Relaxed structures: Cmcm ZrSi(010) on Fm-3m ZrO2(111)

5 cells of ZrSi(010) on 6 of ZrO2(111), with [001] along [10-1]; the film is strained by −0.8% and −4.2% in the plane and +0.9% along its normal. The learned potential PET-MAD placed the film on the substrate, for up to three pairs of terminations. DFT then relaxed up to 6 Å on each side of the interface, with the rest of the substrate held and the rest of the film rigid, and the same atoms of each slab alone.

The interface (84 O, 30 Si and 72 Zr atoms), relaxed in r2SCAN+rVV10:
186
Lattice="3.5926 0 0 0 18.6677 0 0 0 48" pbc="T T F"
O 0.003 2.074 6.7
O 1.799 5.186 6.7
O 0.003 8.297 6.7
O 1.799 11.408 6.7
O 0.003 14.52 6.7
O 1.799 17.631 6.7
Zr 1.795 3.103 7.494
Zr 3.591 6.214 7.494
Zr 1.795 9.326 7.494
Zr 3.591 12.437 7.494
Zr 1.795 15.548 7.494
Zr 3.591 18.66 7.494
O 1.798 1.035 8.234
O 0.002 4.146 8.234
O 1.798 7.258 8.234
O 0.002 10.369 8.234
O 1.798 13.48 8.234
O 0.002 16.591 8.234
O 1.797 3.109 9.642
O 0.001 6.221 9.642
O 1.797 9.332 9.642
O 0.001 12.443 9.642
O 1.797 15.554 9.642
O 0.001 18.666 9.642
Zr 1.792 1.035 10.387
Zr 3.588 4.146 10.387
Zr 1.792 7.257 10.387
Zr 3.588 10.369 10.387
Zr 1.792 13.48 10.387
Zr 3.588 16.591 10.387
O 0.001 2.072 11.116
O 1.797 5.184 11.116
O 0.001 8.295 11.116
O 1.797 11.406 11.116
O 0.001 14.518 11.116
O 1.797 17.629 11.116
O 1.796 1.037 12.586
O 0 4.148 12.586
O 1.796 7.26 12.586
O 0 10.371 12.586
O 1.796 13.482 12.586
O 0 16.593 12.586
Zr 0 2.074 13.319
Zr 1.796 5.186 13.319
Zr 0 8.297 13.319
Zr 1.796 11.408 13.319
Zr 0 14.519 13.319
Zr 1.796 17.631 13.319
O 0 0 14.053
O 1.796 3.111 14.053
O 0 6.223 14.053
O 1.796 9.334 14.053
O 0 12.445 14.053
O 1.796 15.556 14.053
O 0 2.074 15.52
O 1.796 5.186 15.52
O 0 8.297 15.52
O 1.796 11.408 15.52
O 0 14.519 15.52
O 1.796 17.631 15.52
Zr 0 0 16.253
Zr 1.796 3.111 16.253
Zr 0 6.223 16.253
Zr 1.796 9.334 16.253
Zr 0 12.445 16.253
Zr 1.796 15.556 16.253
O 1.796 1.037 16.986
O 0 4.148 16.986
O 1.796 7.26 16.986
O 0 10.371 16.986
O 1.796 13.482 16.986
O 0 16.593 16.986
O 0 0 18.453
O 1.796 3.111 18.453
O 0 6.223 18.453
O 1.796 9.334 18.453
O 0 12.445 18.453
O 1.796 15.556 18.453
Zr 1.796 1.037 19.186
Zr 0 4.148 19.186
Zr 1.796 7.26 19.186
Zr 0 10.371 19.186
Zr 1.796 13.482 19.186
Zr 0 16.593 19.186
O 0 2.074 19.92
O 1.796 5.186 19.92
O 0 8.297 19.92
O 1.796 11.408 19.92
O 0 14.519 19.92
O 1.796 17.631 19.92
O 0 10.401 21.349
O 1.796 1.012 21.351
O 1.796 7.165 21.396
O 1.796 13.533 21.398
O 0 16.584 21.369
O 0 4.235 21.498
Zr 0 2.098 22.124
Zr 1.796 11.332 22.076
Zr 0 14.495 22.108
Zr 1.796 17.636 22.054
Zr 1.796 5.261 22.187
Zr 0 8.341 22.213
O 1.796 9.304 22.678
O 0 12.418 22.789
O 0 18.659 22.812
O 1.796 2.999 22.863
O 1.796 15.614 22.898
O 0 6.373 23.093
O 1.796 5.011 24.34
O 1.796 11.403 24.262
O 0 14.441 24.266
O 1.796 17.743 24.268
O 0 1.987 24.369
O 0 8.906 24.386
Zr 0 12.424 24.896
Zr 0 18.605 24.913
Zr 1.796 15.602 24.999
Zr 1.796 3.096 25.083
Zr 0 6.111 25.237
Zr 1.797 9.421 25.289
O 1.796 7.292 25.363
O 0 16.551 25.553
O 0 4.022 25.877
O 1.796 13.483 25.902
O 1.797 0.886 26.026
O 0 10.82 26.116
Si 1.797 1.683 27.642
Si 1.797 13.107 27.677
Si 1.797 5.629 27.934
Zr 0 3.676 28.144
Si 1.797 9.154 28.067
Si 1.797 16.766 28.074
Zr 0 11.103 28.28
Zr 0 7.375 28.728
Zr 0 14.907 28.676
Zr 0 18.578 28.756
Zr 1.797 1.766 30.634
Zr 1.797 5.502 30.691
Zr 1.797 13.007 30.667
Zr 1.797 9.256 30.751
Zr 1.797 16.722 30.791
Si 0 3.631 31.28
Si 0 11.139 31.289
Si 0 7.375 31.4
Si 0 14.842 31.39
Si 0 18.605 31.414
Si 1.797 3.65 32.954
Si 1.797 7.383 32.954
Si 1.797 11.117 32.954
Si 1.797 14.851 32.954
Si 1.797 18.584 32.954
Zr 0 1.783 33.646
Zr 0 5.517 33.646
Zr 0 9.25 33.646
Zr 0 12.984 33.646
Zr 0 16.717 33.646
Zr 1.797 3.65 35.715
Zr 1.797 7.384 35.715
Zr 1.797 11.117 35.715
Zr 1.797 14.851 35.715
Zr 1.797 18.584 35.715
Si 0 1.784 36.405
Si 0 5.517 36.405
Si 0 9.251 36.405
Si 0 12.984 36.405
Si 0 16.718 36.405
Si 1.799 1.784 37.975
Si 1.799 5.517 37.975
Si 1.799 9.251 37.975
Si 1.799 12.984 37.975
Si 1.799 16.718 37.975
Zr 0.003 3.649 38.607
Zr 0.003 7.383 38.607
Zr 0.003 11.116 38.607
Zr 0.003 14.85 38.607
Zr 0.003 18.583 38.607
Zr 1.797 1.782 40.772
Zr 1.797 5.516 40.772
Zr 1.797 9.249 40.772
Zr 1.797 12.983 40.772
Zr 1.797 16.716 40.772
Si 0.001 3.649 41.336
Si 0.001 7.383 41.336
Si 0.001 11.116 41.336
Si 0.001 14.85 41.336
Si 0.001 18.583 41.336

The strained slab of Cmcm ZrSi(010) alone (30 Si and 30 Zr atoms), relaxed in r2SCAN+rVV10:
60
Lattice="3.5926 0 0 0 18.6677 0 0 0 26.88" pbc="T T F"
Si 1.798 1.842 6.731
Si 1.798 5.576 6.731
Si 1.798 9.31 6.731
Si 1.798 13.043 6.731
Si 1.798 16.777 6.731
Zr 0.002 3.709 7.309
Zr 0.002 7.443 7.31
Zr 0.002 11.176 7.31
Zr 0.002 14.91 7.309
Zr 0.002 18.643 7.31
Zr 1.798 1.843 9.486
Zr 1.798 5.576 9.486
Zr 1.798 9.31 9.486
Zr 1.798 13.043 9.486
Zr 1.798 16.777 9.486
Si 0.002 3.709 10.108
Si 0.002 7.443 10.108
Si 0.002 11.177 10.108
Si 0.002 14.91 10.108
Si 0.002 18.644 10.108
Si 1.798 3.71 11.714
Si 1.798 7.443 11.714
Si 1.798 11.177 11.714
Si 1.798 14.91 11.714
Si 1.798 18.644 11.714
Zr 0.002 1.843 12.406
Zr 0.002 5.576 12.406
Zr 0.002 9.31 12.406
Zr 0.002 13.043 12.406
Zr 0.002 16.777 12.406
Zr 1.798 3.71 14.475
Zr 1.798 7.444 14.475
Zr 1.798 11.177 14.475
Zr 1.798 14.911 14.475
Zr 1.798 18.644 14.475
Si 0.002 1.843 15.165
Si 0.002 5.577 15.165
Si 0.002 9.31 15.165
Si 0.002 13.044 15.165
Si 0.002 16.777 15.165
Si 1.8 1.843 16.735
Si 1.8 5.577 16.735
Si 1.8 9.31 16.735
Si 1.8 13.044 16.735
Si 1.8 16.777 16.735
Zr 0.004 3.709 17.367
Zr 0.004 7.442 17.367
Zr 0.004 11.176 17.367
Zr 0.004 14.909 17.367
Zr 0.004 18.643 17.367
Zr 1.799 1.842 19.532
Zr 1.799 5.575 19.532
Zr 1.799 9.309 19.532
Zr 1.799 13.042 19.532
Zr 1.799 16.776 19.532
Si 0.003 3.709 20.096
Si 0.003 7.442 20.096
Si 0.003 11.176 20.096
Si 0.003 14.909 20.096
Si 0.003 18.643 20.096
